Relaxed surfaces of Tl2Re3Cl18 (P1)

Miller indices refer to the conventional cell with roughly a = 10.9 Å, b = 10.9 Å, c = 6.8 Å, alpha = 74.3°, beta = 122.7°, gamma = 120.0°. A slab's termination, or an adsorbate's site, needn't be the most stable one. Unless it was free, the lattice is the bulk crystal's, which may come from another functional.

A (010) slab (72 Cl, 12 Re and 8 Tl atoms), relaxed in r2SCAN+rVV10 with the first 52 atoms held:
92
Lattice="6.7453 0 0 -1.3307 18.444 0 0 0 34.3181" pbc="T T F"
Cl 0.508 8.572 11.546
Cl -0.157 17.794 11.546
Tl 3.136 4.533 12.414
Tl 2.471 13.755 12.414
Re 0.954 1.455 12.593
Re 0.289 10.677 12.593
Cl 0.803 3.66 13.434
Cl 0.137 12.882 13.434
Cl 5.705 0.893 13.508
Cl 5.039 10.115 13.508
Cl 2.954 6.927 13.644
Cl 2.288 16.149 13.644
Cl 2.145 0.793 14.404
Cl 1.48 10.015 14.404
Cl 6.139 6.844 14.593
Cl 5.474 16.066 14.593
Cl 4.333 4.076 14.708
Cl 3.667 13.298 14.708
Re 4.157 6.327 15.578
Re 3.491 15.549 15.578
Cl 2.039 5.632 16.538
Cl 3.906 8.372 16.506
Cl 1.374 14.854 16.538
Cl 3.24 17.594 16.506
Cl 6.56 2.208 16.797
Cl 5.895 11.43 16.797
Cl 5.246 5.524 17.521
Cl 4.581 14.746 17.521
Cl 3.027 2.143 17.703
Cl 2.362 11.365 17.703
Cl 0.528 8.585 17.777
Cl -0.138 17.807 17.777
Re 0.95 1.455 18.612
Re 0.284 10.677 18.612
Tl 3.028 4.611 18.746
Tl 2.362 13.833 18.746
Cl 0.734 3.635 19.645
Cl 0.069 12.857 19.645
Cl 5.68 0.851 19.714
Cl 5.015 10.073 19.714
Cl 2.852 6.834 20.153
Cl 2.186 16.056 20.153
Cl 2.174 0.794 20.601
Cl 1.509 10.016 20.601
Cl 6.057 6.675 21.015
Cl 5.392 15.897 21.015
Cl 4.208 3.939 21.084
Cl 3.543 13.161 21.084
Tl -0.574 9.122 21.951
Tl -1.239 18.344 21.951
Re 3.989 6.044 22.13
Re 3.324 15.266 22.13
Cl 2.712 6.689 7.254
Cl 2.047 15.912 7.255
Cl 5.972 6.35 7.934
Cl 5.307 15.573 7.934
Cl 3.952 3.831 8.461
Cl 3.287 13.054 8.461
Tl 0.169 9.158 8.707
Tl -0.494 18.38 8.707
Re 3.965 6.05 9.046
Re 3.3 15.272 9.046
Cl 4.02 8.272 9.806
Cl 3.354 17.495 9.807
Cl 1.95 5.652 10.309
Cl 1.285 14.874 10.309
Cl -0.058 2.249 10.635
Cl -0.724 11.471 10.635
Cl 5.196 5.456 11.042
Cl 4.531 14.678 11.042
Cl 3.066 2.058 11.545
Cl 2.4 11.28 11.545
Cl 1.996 5.475 23.042
Cl 3.839 8.251 22.959
Cl 1.33 14.697 23.042
Cl 3.173 17.473 22.959
Cl 6.576 2.246 23.132
Cl 5.911 11.468 23.132
Cl 2.937 2.099 23.924
Cl 5.167 5.371 23.943
Cl 2.271 11.321 23.924
Cl 4.501 14.593 23.943
Cl 0.629 8.595 24.214
Cl -0.036 17.817 24.214
Re 1.083 1.644 25.161
Re 0.418 10.866 25.161
Cl 5.831 0.894 25.931
Cl 5.165 10.116 25.931
Cl 0.855 3.727 25.95
Cl 0.19 12.949 25.95
Cl 2.255 0.98 26.964
Cl 1.589 10.202 26.964

A (1-10) slab (36 Cl, 6 Re and 4 Tl atoms, net moment 1.1 μB), relaxed in r2SCAN+rVV10 with the first 23 atoms held:
46
Lattice="6.7453 0 0 3.0349 10.5839 0 0 0 31.4902" pbc="T T F"
Cl 6.405 5.879 12.423
Cl 5.168 2.227 12.855
Cl 2.867 6.718 12.947
Cl 7.217 9.657 12.907
Cl 1.953 3.555 13.032
Cl 3.678 10.365 13.425
Tl 7.393 7.426 14.301
Re 5.32 0.512 14.477
Cl 3.325 1.094 15.381
Cl 4.181 4.628 15.621
Cl 5.1 7.813 15.57
Cl 6.51 1.857 15.859
Cl 8.574 9.241 15.92
Cl 7.393 5.416 16.073
Re 5.315 5.936 17.087
Cl 3.3 6.667 18.108
Cl 2.191 3.04 18.25
Cl 4.274 10.418 18.312
Cl 6.54 7.442 18.545
Cl 5.559 4.277 18.61
Cl 4.425 0.653 18.798
Re 2.442 1.317 19.691
Tl 4.457 8.272 19.936
Cl 3.56 8.623 7.382
Cl 1.409 1.255 7.483
Cl 6.688 9.385 7.804
Re 4.737 9.973 8.734
Cl 6.34 0.121 9.829
Cl 8.24 7.04 9.936
Cl 7.295 3.84 10.011
Cl 2.9 0.908 10.278
Cl 4.842 8.491 10.445
Cl 3.745 4.672 10.457
Re 1.771 5.319 11.381
Tl 0.76 1.674 11.594
Cl 7.126 1.795 20.706
Cl 8.854 8.712 21.059
Cl 3.551 2.673 21.248
Cl 5.695 10.116 21.318
Cl 8 5.539 21.478
Cl 4.428 6.373 21.74
Re 2.376 7.103 22.836
Tl 1.287 3.11 23.211
Cl 7.171 7.765 23.766
Cl 3.627 8.639 23.979
Cl 2.779 5.496 24.459

A (2-10) slab (108 Cl, 18 Re and 12 Tl atoms), relaxed in r2SCAN+rVV10 with the first 46 atoms held:
138
Lattice="6.7453 0 0 0.0203 38.1491 0 0 0 28.1652" pbc="T T F"
Cl 1.174 4.047 11.871
Cl 1.203 16.891 11.899
Cl 1.184 23.121 11.871
Cl 1.213 35.965 11.899
Cl 1.298 10.422 11.994
Cl 1.308 29.497 11.994
Tl 0.101 12.718 12.445
Tl 0.112 31.792 12.445
Tl 6.738 6.386 12.538
Tl 6.748 25.46 12.538
Cl 2.145 1.193 13.321
Cl 2.184 14.07 13.336
Cl 2.155 20.267 13.321
Cl 2.194 33.145 13.336
Cl 5.705 2.088 13.418
Cl 2.211 7.613 13.448
Cl 5.69 14.958 13.391
Cl 5.715 21.163 13.418
Cl 2.222 26.688 13.448
Cl 5.7 34.032 13.391
Cl 5.75 8.596 13.554
Cl 5.76 27.67 13.554
Re 0.954 3.005 13.978
Re 0.96 16.061 13.992
Re 0.964 22.08 13.978
Re 0.97 35.135 13.992
Re 1.122 9.558 14.246
Re 1.132 28.632 14.246
Cl 3.022 4.122 14.607
Cl 3.032 23.196 14.607
Cl 3.038 16.971 14.678
Cl 6.571 17.877 14.741
Cl 3.048 36.045 14.678
Cl 6.581 36.952 14.741
Cl 6.562 4.984 14.764
Cl 3.104 10.544 14.762
Cl 6.664 11.493 14.842
Cl 6.572 24.059 14.764
Cl 3.114 29.619 14.762
Cl 6.674 30.568 14.842
Cl 0.803 2.169 16.185
Cl 0.744 15.032 16.175
Cl 0.813 21.244 16.185
Cl 0.754 34.107 16.175
Cl 0.871 8.634 16.294
Cl 0.881 27.709 16.294
Cl 5.067 7.314 7.321
Cl 4.921 14.014 7.309
Cl 5.077 26.389 7.321
Cl 4.931 33.089 7.309
Cl 5.293 1.19 7.543
Cl 5.303 20.265 7.543
Tl 2.051 15.431 7.968
Tl 2.061 34.506 7.968
Tl 1.666 2.235 8.192
Tl 1.676 21.31 8.192
Cl 5.902 11.08 8.564
Cl 5.912 30.154 8.564
Cl 2.735 5.411 8.726
Cl 2.699 12.003 8.728
Cl 5.981 17.297 8.697
Cl 2.856 18.37 8.667
Cl 2.745 24.486 8.726
Cl 2.71 31.077 8.728
Cl 5.991 36.372 8.697
Cl 2.866 37.445 8.667
Cl 5.889 4.479 8.834
Cl 5.899 23.553 8.834
Re 4.716 6.404 9.344
Re 4.714 12.875 9.317
Re 4.726 25.478 9.344
Re 4.724 31.95 9.317
Re 4.916 0.077 9.569
Re 4.926 19.152 9.569
Cl 0.065 7.374 10.117
Cl 0.067 13.866 10.054
Cl 0.075 26.448 10.117
Cl 0.077 32.94 10.054
Cl 3.64 8.245 10.158
Cl 3.65 27.319 10.158
Cl 3.818 1.98 10.325
Cl 3.689 14.78 10.277
Cl 3.828 21.055 10.325
Cl 3.699 33.854 10.278
Cl 0.177 0.904 10.402
Cl 0.187 19.979 10.401
Cl 4.555 11.827 11.489
Cl 4.522 18.103 11.525
Cl 4.565 30.901 11.489
Cl 4.532 37.177 11.525
Cl 4.459 5.446 11.577
Cl 4.469 24.521 11.577
Cl 4.221 13.625 16.446
Cl 4.231 32.699 16.446
Cl 4.18 7.168 16.5
Cl 4.19 26.242 16.5
Cl 4.256 0.966 16.588
Cl 4.267 20.04 16.588
Tl 3.094 3.275 17.108
Tl 3.104 22.349 17.108
Tl 3.046 15.865 17.157
Tl 3.056 34.94 17.157
Cl 5.097 10.72 17.818
Cl 5.107 29.794 17.818
Cl 1.95 11.825 17.904
Cl 1.96 30.899 17.904
Cl 5.231 4.538 17.961
Cl 1.926 5.446 17.99
Cl 5.213 17.182 18
Cl 5.241 23.613 17.961
Cl 1.936 24.52 17.99
Cl 5.224 36.257 18
Cl 1.999 18.089 18.088
Cl 2.009 37.164 18.088
Re 3.997 12.495 18.62
Re 4.007 31.569 18.62
Re 4.02 6.58 18.685
Re 4.031 25.655 18.685
Re 4.073 0.031 18.813
Re 4.083 19.106 18.813
Cl 5.856 13.657 19.222
Cl 5.866 32.731 19.222
Cl 5.963 7.531 19.287
Cl 2.828 8.373 19.298
Cl 5.973 26.606 19.287
Cl 2.838 27.447 19.298
Cl 6.038 1.029 19.368
Cl 2.829 1.939 19.43
Cl 2.794 14.505 19.393
Cl 6.048 20.104 19.368
Cl 2.84 21.013 19.43
Cl 2.804 33.58 19.393
Cl 3.732 5.432 20.615
Cl 3.742 24.507 20.615
Cl 3.752 11.549 20.651
Cl 3.762 30.623 20.651
Cl 3.814 18.159 20.85
Cl 3.824 37.234 20.85

A (-121) slab (108 Cl, 18 Re and 12 Tl atoms), relaxed in r2SCAN+rVV10 with the first 46 atoms held:
138
Lattice="14.4108 0 0 -4.9704 17.8114 0 0 0 28.1918" pbc="T T F"
Cl 2.775 0.276 11.883
Cl 0.29 9.182 11.883
Cl 11.43 3.236 11.978
Cl 5.895 6.068 12.026
Cl 8.945 12.142 11.978
Cl 3.409 14.974 12.026
Cl 2.373 7.036 13.337
Cl -0.112 15.941 13.337
Cl 13.492 1.063 13.398
Cl 5.498 1.378 13.41
Cl 11.007 9.969 13.398
Cl 3.013 10.283 13.41
Cl 8.013 3.961 13.464
Cl 8.687 7.199 13.505
Cl 5.527 12.867 13.464
Cl 6.202 16.104 13.505
Cl -0.214 4.31 13.55
Cl -2.699 13.216 13.55
Re 3.702 0.102 13.943
Re 1.217 9.008 13.943
Re 12.26 2.994 14.189
Re 6.918 5.792 14.209
Re 9.775 11.899 14.189
Re 4.432 14.698 14.209
Cl -0.612 7.594 14.639
Cl -3.097 16.499 14.639
Cl 2.488 1.959 14.749
Cl 0.003 10.865 14.749
Cl 10.529 1.646 14.767
Cl 5.012 4.55 14.82
Cl 8.044 10.552 14.767
Cl 2.527 13.455 14.82
Cl 11.207 4.884 14.859
Cl 5.744 7.809 14.85
Cl 8.722 13.79 14.859
Cl 3.259 16.715 14.85
Tl 0.354 0.579 15.672
Tl 3.56 6.637 15.72
Tl -2.132 9.485 15.672
Tl 1.075 15.542 15.72
Cl 2.083 8.751 16.201
Cl -0.402 17.656 16.201
Cl 13.288 2.723 16.307
Cl 7.776 5.644 16.309
Cl 10.803 11.629 16.307
Cl 5.291 14.55 16.309
Cl 10.044 7.288 7.323
Cl 7.559 16.193 7.323
Cl 6.719 1.449 7.5
Cl 4.234 10.354 7.5
Cl 1.321 4.287 7.551
Cl -1.164 13.192 7.551
Cl 12.131 5.104 8.733
Cl 6.421 8.14 8.749
Cl 9.646 14.01 8.733
Cl 3.936 17.046 8.749
Cl -1.585 8.355 8.772
Cl -4.07 17.261 8.772
Cl 3.431 2.064 8.923
Cl 9.579 2.333 8.949
Cl 4.185 5.224 8.908
Cl 0.946 10.969 8.923
Cl 7.094 11.239 8.949
Cl 1.7 14.13 8.908
Re 11.024 7.105 9.354
Re 8.539 16.011 9.354
Re 7.673 1.235 9.525
Re 2.412 3.96 9.509
Re 5.188 10.141 9.525
Re -0.073 12.866 9.509
Cl 9.172 5.748 10.108
Cl 6.687 14.654 10.108
Cl 12.355 0.097 10.178
Cl 0.426 2.687 10.195
Cl 1.191 6.001 10.215
Cl 9.87 9.002 10.178
Cl -2.059 11.593 10.195
Cl -1.294 14.906 10.215
Cl 6.608 3.029 10.326
Cl 3.679 8.631 10.282
Cl 4.123 11.935 10.326
Cl 1.194 17.537 10.282
Tl -0.95 4.75 11.046
Tl 7.672 7.721 11.024
Tl -3.436 13.655 11.046
Tl 5.187 16.627 11.024
Cl 11.969 6.849 11.581
Cl 9.484 15.755 11.581
Cl 8.778 0.926 11.718
Cl 3.041 3.872 11.697
Cl 6.293 9.832 11.718
Cl 0.556 12.778 11.697
Cl 7.369 2.123 16.564
Cl 1.679 4.998 16.639
Cl 4.884 11.028 16.564
Cl -0.806 13.903 16.639
Cl 10.484 7.872 16.711
Cl 7.999 16.778 16.711
Cl 9.716 0.1 17.704
Cl 7.231 9.006 17.704
Cl 1.354 0.254 18.092
Cl 10.06 3.328 18.068
Cl 12.647 5.929 18.074
Cl 4.547 5.952 18.07
Cl -1.131 9.16 18.092
Cl 7.574 12.234 18.068
Cl 10.161 14.835 18.074
Cl 2.062 14.857 18.07
Cl 3.659 2.827 18.17
Cl 1.174 11.733 18.17
Re 8.425 1.879 18.542
Re 5.94 10.784 18.542
Re 2.564 4.801 18.877
Re 11.528 7.721 18.927
Re 0.079 13.707 18.877
Re 9.043 16.626 18.927
Cl 6.751 0.259 19.104
Cl 4.266 9.165 19.104
Cl 12.797 0.68 19.436
Cl 1.631 6.84 19.38
Cl 10.312 9.585 19.436
Cl -0.855 15.746 19.38
Cl 0.746 3.631 19.536
Cl 7.075 3.576 19.517
Cl -1.739 12.537 19.536
Cl 4.59 12.482 19.517
Cl 9.803 6.356 19.644
Cl 7.318 15.262 19.644
Tl 6.835 7.22 19.981
Tl 4.35 16.126 19.981
Cl 9.283 1.418 20.67
Tl 4.801 1.873 20.704
Cl 6.798 10.323 20.67
Tl 2.316 10.779 20.704
Cl -1.829 7.644 20.912
Cl -4.314 16.549 20.912
Cl 3.59 4.705 20.965
Cl 1.105 13.61 20.965

A (-211) slab (72 Cl, 12 Re and 8 Tl atoms), relaxed in r2SCAN+rVV10 with the first 38 atoms held:
92
Lattice="11.2154 0 0 -1.2347 20.1207 0 0 0 23.8803" pbc="T T F"
Cl 3.592 10.049 9.716
Cl 8.583 20.109 9.716
Cl 3.863 3.264 9.751
Cl 9.385 6.611 9.845
Cl 8.853 13.324 9.751
Cl 3.16 16.672 9.845
Cl 4.689 0.11 10.406
Cl 9.68 10.17 10.406
Cl 4.385 6.922 10.463
Cl 9.375 16.983 10.463
Cl 10.131 3.475 10.582
Cl 3.906 13.535 10.582
Cl 1.343 8.118 11.204
Cl 6.333 18.178 11.204
Cl 1.668 1.298 11.255
Cl 6.659 11.359 11.255
Cl 7.14 4.67 11.362
Cl 0.915 14.73 11.362
Cl 1.972 4.624 12.518
Cl 6.962 14.684 12.518
Cl 7.919 1.344 12.551
Cl 1.694 11.405 12.551
Cl 7.423 7.905 12.669
Cl 1.198 17.965 12.669
Tl 3.565 0.209 12.803
Tl 3.103 7.047 12.828
Tl 8.555 10.27 12.803
Tl 8.093 17.108 12.828
Cl 4.887 2.513 13.307
Cl 10.185 5.793 13.342
Cl 9.877 12.574 13.307
Cl 3.96 15.854 13.342
Cl 4.471 9.194 13.478
Cl 9.461 19.254 13.478
Cl 10.971 2.657 14.048
Cl 4.746 12.718 14.048
Cl -0.496 9.441 14.062
Cl 4.494 19.502 14.062
Tl 3.868 4.545 7.169
Tl 9.096 7.699 7.227
Tl 8.859 14.606 7.169
Tl 2.871 17.76 7.227
Cl 4.211 1.058 7.275
Cl 3.942 7.806 7.287
Cl 9.202 11.118 7.275
Cl 8.933 17.866 7.287
Cl 9.619 4.439 7.488
Cl 3.394 14.499 7.488
Cl 0.93 9.037 8.049
Cl 5.921 19.097 8.049
Cl 1.235 2.282 8.065
Cl 6.225 12.343 8.065
Cl 6.729 5.602 8.237
Cl 0.504 15.663 8.237
Cl 1.705 5.93 8.799
Cl 6.959 9.173 8.789
Cl 6.695 15.99 8.799
Cl 0.734 19.234 8.789
Cl 7.463 2.462 8.994
Cl 1.237 12.522 8.994
Re 2.902 1.202 9.191
Re 2.655 8.039 9.184
Re 7.892 11.262 9.191
Re 7.645 18.099 9.184
Re 8.421 4.457 9.485
Re 2.196 14.517 9.485
Cl 5.181 6.022 14.191
Cl 10.172 16.082 14.191
Re 6.763 1.552 14.517
Re 0.574 4.702 14.542
Re 0.538 11.612 14.517
Re 5.565 14.763 14.542
Re 6.192 8.077 14.752
Re -0.033 18.137 14.752
Cl 7.609 3.608 14.881
Cl 1.384 13.669 14.881
Cl 1.562 6.902 14.973
Cl 6.552 16.963 14.973
Cl 2.165 0.161 15.083
Cl 7.156 10.221 15.083
Cl 2.427 3.861 15.565
Cl 7.418 13.921 15.565
Cl 8.393 0.549 15.705
Cl 2.168 10.609 15.705
Cl 7.901 7.065 15.834
Cl 1.676 17.125 15.834
Cl 5.375 1.647 16.323
Cl 10.365 11.708 16.323
Cl 10.624 4.829 16.454
Cl 4.399 14.889 16.454
Cl 4.923 8.291 16.616
Cl 9.913 18.352 16.616

A (110) slab (36 Cl, 6 Re and 4 Tl atoms, net moment 0.1 μB), relaxed in r2SCAN+rVV10 with the first 20 atoms held:
46
Lattice="6.7453 0 0 2.3797 16.8202 0 0 0 23.8367" pbc="T T F"
Cl 1.98 7.59 9.699
Cl 5.705 1.918 9.84
Cl 5.084 13.328 9.794
Cl 5.219 7.039 10.397
Cl 2.145 1.328 10.521
Cl 8.291 12.682 10.542
Tl 3.136 5.537 11.003
Tl 6.073 11.235 11.034
Cl 3.779 9.921 11.221
Cl 0.803 4.24 11.348
Cl 6.951 15.604 11.321
Cl 3.573 15.058 12.489
Cl 4.333 3.86 12.633
Cl 7.254 9.356 12.578
Cl 6.56 1.137 13.295
Cl 2.954 6.812 13.373
Cl 5.897 12.269 13.453
Cl 3.027 0.569 14.004
Cl 6.139 6.206 14.108
Cl 2.357 11.649 14.073
Cl 4.262 7.446 7.278
Cl 1.165 1.681 7.423
Cl 7.419 13.148 7.526
Cl 2.868 10.353 8.066
Cl 6.035 16.054 8.199
Cl 6.775 4.637 8.253
Cl 6.077 9.79 8.785
Cl 3.099 3.965 8.901
Cl 2.445 15.487 8.975
Re 3.997 8.709 9.139
Re 0.933 2.853 9.34
Re 7.181 14.507 9.34
Re 3.341 16.305 14.363
Re 7.104 10.556 14.641
Re 4.168 5.173 14.669
Cl 8.107 15.184 14.895
Cl 2.209 4.055 15.015
Cl 5.084 9.496 15.09
Cl 4.545 14.711 15.637
Cl 5.342 3.518 15.778
Cl 1.541 8.964 15.776
Cl 0.782 0.706 16.382
Cl 3.924 6.428 16.521
Tl 4.292 0.489 16.557
Cl 6.915 11.865 16.57
Tl 3.625 11.683 16.657

A (1-20) slab (72 Cl, 12 Re and 8 Tl atoms), relaxed in r2SCAN+rVV10 with the first 40 atoms held:
92
Lattice="6.7453 0 0 -2.0061 33.5681 0 0 0 23.8709" pbc="T T F"
Cl 1.193 0.716 9.719
Cl 3.563 17.5 9.719
Cl 4.208 6.36 9.839
Cl 0.622 12.046 9.755
Cl -0.167 23.144 9.839
Cl 2.992 28.83 9.755
Cl 5.074 14.366 10.377
Cl 0.698 31.15 10.377
Cl 5.68 3.041 10.466
Cl 1.304 19.825 10.466
Cl 1.994 8.745 10.577
Cl 4.364 25.529 10.577
Cl 2.174 3.498 11.229
Cl 1.536 14.836 11.247
Cl 4.544 20.282 11.229
Cl 3.905 31.62 11.247
Cl 5.18 9.171 11.371
Cl 0.804 25.955 11.371
Cl -0.091 6.199 12.5
Cl 2.85 11.696 12.536
Cl 2.278 22.983 12.5
Cl -1.526 28.48 12.536
Cl 3.517 0.625 12.668
Cl -0.859 17.409 12.668
Tl 0.091 3.53 12.848
Tl -0.683 14.781 12.774
Tl 2.461 20.314 12.848
Tl 1.687 31.565 12.774
Cl 3.094 6.67 13.328
Cl -0.683 12.157 13.319
Cl -1.282 23.454 13.328
Cl 1.687 28.941 13.319
Cl -0.023 0.984 13.468
Cl 2.347 17.768 13.468
Cl 0.861 9.014 14.034
Cl 3.23 25.799 14.034
Cl 3.769 14.489 14.069
Cl -0.607 31.273 14.069
Cl 4.503 3.391 14.184
Cl 0.127 20.175 14.184
Tl 1.317 10.936 7.194
Tl 3.687 27.72 7.194
Cl 6.507 2.513 7.308
Tl 4.966 5.39 7.26
Cl -0.719 13.691 7.266
Cl 2.131 19.297 7.308
Tl 0.59 22.174 7.26
Cl 1.651 30.475 7.266
Cl 2.865 8.164 7.477
Cl 5.234 24.948 7.477
Cl 3.003 2.919 8.058
Cl 2.433 14.19 8.09
Cl 5.372 19.703 8.058
Cl 4.802 30.974 8.09
Cl 5.985 8.537 8.228
Cl 1.609 25.321 8.228
Cl 0.17 16.517 8.749
Cl 2.54 33.301 8.749
Cl 0.806 5.247 8.816
Cl 3.175 22.031 8.816
Cl 3.861 10.954 8.956
Cl -0.515 27.738 8.956
Re 1 2.939 9.198
Re 0.432 14.311 9.164
Re 3.369 19.723 9.198
Re 2.801 31.095 9.164
Re 3.998 8.688 9.5
Re -0.378 25.472 9.5
Re 1.135 6.838 14.492
Re 3.937 12.088 14.508
Re 3.505 23.622 14.492
Re -0.439 28.872 14.508
Re 4.658 1.091 14.743
Re 0.283 17.875 14.743
Cl 4.241 9.877 14.84
Cl -0.135 26.661 14.84
Cl 1.354 4.443 14.951
Cl 3.724 21.228 14.951
Cl 0.506 15.546 15.061
Cl 2.876 32.33 15.061
Cl 5.921 6.702 15.64
Cl 1.986 12.186 15.64
Cl 1.546 23.486 15.64
Cl 4.355 28.97 15.64
Cl 2.673 1.142 15.828
Cl 5.042 17.926 15.828
Cl 2.294 7.257 16.397
Cl 5.128 12.614 16.375
Cl 4.663 24.041 16.397
Cl 0.753 29.398 16.375
Cl 5.861 1.558 16.601
Cl 1.486 18.342 16.601

A (1-20) slab (72 Cl, 12 Re and 8 Tl atoms), relaxed in r2SCAN+rVV10 with the first 40 atoms held:
92
Lattice="6.7453 0 0 -2.0061 33.5681 0 0 0 23.8709" pbc="T T F"
Cl 1.193 0.716 9.719
Cl 3.563 17.5 9.719
Cl 4.208 6.36 9.839
Cl 0.622 12.046 9.755
Cl -0.167 23.144 9.839
Cl 2.992 28.83 9.755
Cl 5.074 14.366 10.377
Cl 0.698 31.15 10.377
Cl 5.68 3.041 10.466
Cl 1.304 19.825 10.466
Cl 1.994 8.745 10.577
Cl 4.364 25.529 10.577
Cl 2.174 3.498 11.229
Cl 1.536 14.836 11.247
Cl 4.544 20.282 11.229
Cl 3.905 31.62 11.247
Cl 5.18 9.171 11.371
Cl 0.804 25.955 11.371
Cl -0.091 6.199 12.5
Cl 2.85 11.696 12.536
Cl 2.278 22.983 12.5
Cl -1.526 28.48 12.536
Cl 3.517 0.625 12.668
Cl -0.859 17.409 12.668
Tl 0.091 3.53 12.848
Tl -0.683 14.781 12.774
Tl 2.461 20.314 12.848
Tl 1.687 31.565 12.774
Cl 3.094 6.67 13.328
Cl -0.683 12.157 13.319
Cl -1.282 23.454 13.328
Cl 1.687 28.941 13.319
Cl -0.023 0.984 13.468
Cl 2.347 17.768 13.468
Cl 0.861 9.014 14.034
Cl 3.23 25.799 14.034
Cl 3.769 14.489 14.069
Cl -0.607 31.273 14.069
Cl 4.503 3.391 14.184
Cl 0.127 20.175 14.184
Tl 4.969 5.447 7.245
Tl 1.331 10.949 7.196
Tl 0.593 22.231 7.245
Tl 3.701 27.733 7.196
Cl 6.513 2.516 7.307
Cl -0.719 13.691 7.268
Cl 2.137 19.3 7.307
Cl 1.65 30.476 7.268
Cl 2.865 8.167 7.475
Cl 5.235 24.951 7.475
Cl 2.998 2.926 8.055
Cl 2.432 14.188 8.082
Cl 5.368 19.71 8.055
Cl 4.802 30.972 8.082
Cl 5.984 8.549 8.22
Cl 1.608 25.333 8.22
Cl 0.801 5.247 8.832
Cl 0.176 16.52 8.753
Cl 3.171 22.031 8.832
Cl 2.546 33.304 8.753
Cl 3.859 10.957 8.958
Cl -0.517 27.741 8.958
Re 1 2.938 9.195
Re 0.431 14.31 9.162
Re 3.369 19.722 9.195
Re 2.8 31.095 9.162
Re 3.999 8.691 9.503
Re -0.377 25.475 9.503
Re 1.138 6.828 14.506
Re 3.928 12.069 14.518
Re 3.507 23.612 14.506
Re -0.448 28.853 14.518
Re 4.658 1.091 14.742
Re 0.283 17.875 14.742
Cl 4.221 9.876 14.895
Cl -0.154 26.66 14.895
Cl 1.359 4.435 14.961
Cl 3.728 21.219 14.961
Cl 0.508 15.545 15.061
Cl 2.877 32.329 15.061
Cl 5.867 6.678 15.558
Cl 1.491 23.462 15.558
Cl 1.993 12.139 15.671
Cl 4.362 28.923 15.671
Cl 2.674 1.142 15.828
Cl 5.044 17.926 15.828
Cl 5.162 12.699 16.324
Cl 0.786 29.483 16.324
Cl 2.239 7.275 16.42
Cl 4.609 24.059 16.42
Cl 5.864 1.556 16.599
Cl 1.489 18.34 16.599
